Relaxed point defects in TiGe2 (Fddd)

Each is one defect in a periodic cell, named by the atoms that it adds and removes. Nearby atoms may have rearranged, and its site needn't be the most stable one. Unless it was free, the lattice is the bulk crystal's, which may come from another functional.

One Ti vacancy (Ge32Ti15), relaxed in r2SCAN:
47
Lattice="-8.618 5.0315 0 8.618 5.0315 0 0 -5.0315 -8.7548" pbc="T T T"
Ge 1.445 -2.511 -8.737
Ge -1.445 2.511 -8.737
Ti 4.309 2.516 -8.744
Ti -2.137 -1.283 -6.582
Ge 0.692 -1.265 -6.56
Ge 3.594 -1.256 -6.576
Ge 7.947 1.166 -6.637
Ge -3.594 1.256 -6.576
Ge -0.692 1.265 -6.56
Ti 2.137 1.283 -6.582
Ge 5.023 1.262 -6.567
Ge 3.595 3.77 -6.567
Ge 0.671 3.865 -6.637
Ti -6.432 1.264 -6.538
Ti -2.186 3.768 -6.538
Ti -4.309 -0.001 -4.377
Ge -1.431 -0.022 -4.382
Ge 1.431 0.022 -4.382
Ti 4.309 0.001 -4.377
Ti -8.609 2.516 -4.377
Ge -5.766 2.516 -4.377
Ge -2.852 2.516 -4.377
Ti -0.009 2.516 -4.377
Ge 2.838 2.516 -4.377
Ge 5.78 2.516 -4.377
Ge 1.431 5.009 -4.373
Ge -1.431 5.054 -4.373
Ti -2.186 1.264 -2.217
Ge 3.595 1.262 -2.188
Ti 2.137 3.748 -2.173
Ti -6.432 3.768 -2.217
Ge -3.594 3.776 -2.178
Ge -0.692 3.767 -2.195
Ge 5.023 3.77 -2.188
Ti -2.137 6.315 -2.173
Ge 0.692 6.296 -2.195
Ge 3.594 6.287 -2.178
Ge 0.671 1.166 -2.118
Ge 7.947 3.865 -2.118
Ge -1.445 2.521 -0.018
Ti 4.309 2.516 -0.011
Ge -5.772 5.031 0
Ge -2.869 5.031 0
Ti 0 5.031 0
Ge 2.869 5.031 0
Ge 5.772 5.031 0
Ge 1.445 7.542 -0.018

One Ge vacancy (Ge31Ti16), relaxed in r2SCAN:
47
Lattice="-8.618 5.0315 0 8.618 5.0315 0 0 -5.0315 -8.7548" pbc="T T T"
Ti 4.34 -2.469 -8.754
Ge -1.442 2.504 -8.746
Ge 1.599 2.728 -8.717
Ti -2.152 -1.251 -6.574
Ge 0.718 -1.319 -6.62
Ge 3.601 -1.239 -6.568
Ge -3.651 1.233 -6.599
Ge -0.689 1.253 -6.575
Ti 2.136 1.265 -6.577
Ge 4.987 1.281 -6.558
Ge 7.886 1.267 -6.568
Ti -2.159 3.773 -6.573
Ge 0.735 3.818 -6.566
Ge 3.557 3.847 -6.65
Ti -6.468 1.247 -6.518
Ti -4.304 0.001 -4.377
Ge -1.449 0.006 -4.387
Ge 1.438 -0.009 -4.42
Ti -8.611 2.516 -4.377
Ge -5.745 2.516 -4.377
Ge -2.865 2.516 -4.377
Ti 0.009 2.516 -4.377
Ge 2.912 2.516 -4.377
Ge 5.755 2.516 -4.377
Ti -4.304 5.031 -4.378
Ge -1.449 5.026 -4.368
Ge 1.438 5.04 -4.335
Ge 0.735 1.214 -2.189
Ti -2.159 1.258 -2.182
Ti -6.468 3.784 -2.237
Ge -3.651 3.799 -2.156
Ge -0.689 3.778 -2.18
Ti 2.136 3.766 -2.178
Ge 4.987 3.751 -2.197
Ge 7.886 3.765 -2.187
Ti -2.152 6.282 -2.181
Ge 3.601 6.27 -2.187
Ge 3.557 1.185 -2.105
Ge 0.718 6.35 -2.134
Ge 1.599 2.303 -0.038
Ge -1.442 2.528 -0.009
Ge -2.95 5.031 0
Ti -0.006 5.031 0
Ge 2.81 5.031 0
Ge 5.729 5.031 0
Ti 8.552 5.031 0
Ti 4.34 7.5 -0.001
